Relaxed surfaces of SrCu2O4 (I41/a)

Miller indices refer to the conventional cell with roughly a = 6.0 Å, c = 9.7 Å. A slab's termination, or an adsorbate's site, needn't be the most stable one. Unless it was free, the lattice is the bulk crystal's, which may come from another functional.

A (001) slab with OH added as an adsorbate (8 Cu, 1 H, 17 O and 4 Sr atoms, net moment 1 μB), relaxed in RPBE with the first 18 atoms held:
30
Lattice="6.1321 0 0 0 6.1321 0 0 0 25.0444" pbc="T T F"
O 4.612 0.45 7.248
Cu 3.065 1.424 7.159
O 1.519 2.399 7.248
Sr 6.131 4.49 7.608
O 1.948 0.003 7.847
O 4.182 2.845 7.848
Cu 4.79 1.387 8.873
Cu 1.34 1.461 8.873
O 0.875 3.107 9.627
O 5.255 5.874 9.627
Sr 3.065 4.49 9.987
O 1.58 0.522 10.487
O 4.55 2.326 10.487
Cu 6.131 2.957 11.272
Cu 6.131 6.023 11.272
O 1.58 3.588 12.057
O 4.55 5.392 12.057
Sr 3.065 1.424 12.557
O 0.879 0.049 12.932
O 5.242 2.824 12.934
Cu 4.784 4.481 13.675
Cu 1.411 4.559 13.676
O 1.9 2.938 14.358
O 4.119 5.963 14.595
Sr 6.114 1.443 14.996
O 1.563 5.485 15.321
O 4.794 3.717 15.382
Cu 3.22 4.703 15.659
O 2.409 3.476 16.796
H 1.532 3.907 16.87

A (001) slab with OH added as an adsorbate (8 Cu, 1 H, 17 O and 4 Sr atoms, net moment 1 μB), relaxed in RPBE with the first 18 atoms held:
30
Lattice="6.1321 0 0 0 6.1321 0 0 0 25.0444" pbc="T T F"
O 4.612 0.45 7.248
Cu 3.065 1.424 7.159
O 1.519 2.399 7.248
Sr 6.131 4.49 7.608
O 1.948 0.003 7.847
O 4.182 2.845 7.848
Cu 4.79 1.387 8.873
Cu 1.34 1.461 8.873
O 0.875 3.107 9.627
O 5.255 5.874 9.627
Sr 3.065 4.49 9.987
O 1.58 0.522 10.487
O 4.55 2.326 10.487
Cu 6.131 2.957 11.272
Cu 6.131 6.023 11.272
O 1.58 3.588 12.057
O 4.55 5.392 12.057
Sr 3.065 1.424 12.557
O 5.254 2.848 12.944
O 0.887 6.128 12.927
Cu 1.346 4.46 13.672
Cu 4.766 4.507 13.679
O 2.035 2.974 14.577
O 4.132 5.964 14.649
Sr 0.049 1.37 14.951
O 1.249 5.288 15.399
O 4.669 3.491 15.468
Cu 2.99 4.519 15.51
H 0.256 4.374 16.053
O 5.684 3.72 16.504

A (001) slab with OH added as an adsorbate (8 Cu, 1 H, 17 O and 4 Sr atoms, net moment 1 μB), relaxed in RPBE with the first 18 atoms held:
30
Lattice="6.1321 0 0 0 6.1321 0 0 0 25.0444" pbc="T T F"
O 4.612 0.45 7.248
Cu 3.065 1.424 7.159
O 1.519 2.399 7.248
Sr 6.131 4.49 7.608
O 1.948 0.003 7.847
O 4.182 2.845 7.848
Cu 4.79 1.387 8.873
Cu 1.34 1.461 8.873
O 0.875 3.107 9.627
O 5.255 5.874 9.627
Sr 3.065 4.49 9.987
O 1.58 0.522 10.487
O 4.55 2.326 10.487
Cu 6.131 2.957 11.272
Cu 6.131 6.023 11.272
O 1.58 3.588 12.057
O 4.55 5.392 12.057
Sr 3.065 1.424 12.557
O 0.875 0.019 12.914
O 5.254 2.83 12.915
Cu 1.349 4.513 13.656
Cu 4.782 4.469 13.658
O 1.979 3.063 14.675
O 4.152 5.92 14.677
Sr 0.002 1.426 15.3
O 4.619 3.56 15.281
O 1.512 5.423 15.278
Cu 3.065 4.491 15.402
O 0.052 1.449 17.698
H 5.695 1.33 18.528

A (001) slab (8 Cu, 16 O and 4 Sr atoms), relaxed in RPBE with the first 18 atoms held:
28
Lattice="6.1321 0 0 0 6.1321 0 0 0 25.0444" pbc="T T F"
O 4.612 0.45 7.248
Cu 3.065 1.424 7.159
O 1.519 2.399 7.248
Sr 6.131 4.49 7.608
O 1.948 0.003 7.847
O 4.182 2.845 7.848
Cu 4.79 1.387 8.873
Cu 1.34 1.461 8.873
O 0.875 3.107 9.627
O 5.255 5.874 9.627
Sr 3.065 4.49 9.987
O 1.58 0.522 10.487
O 4.55 2.326 10.487
Cu 6.131 2.957 11.272
Cu 6.131 6.023 11.272
O 1.58 3.588 12.057
O 4.55 5.392 12.057
Sr 3.065 1.424 12.557
O 0.874 0.04 12.917
O 5.255 2.806 12.917
Cu 1.336 4.527 13.672
Cu 4.786 4.451 13.67
O 1.94 3.068 14.701
O 4.174 5.909 14.693
Sr 6.125 1.425 14.936
O 4.602 3.512 15.294
O 1.511 5.463 15.299
Cu 3.058 4.488 15.386
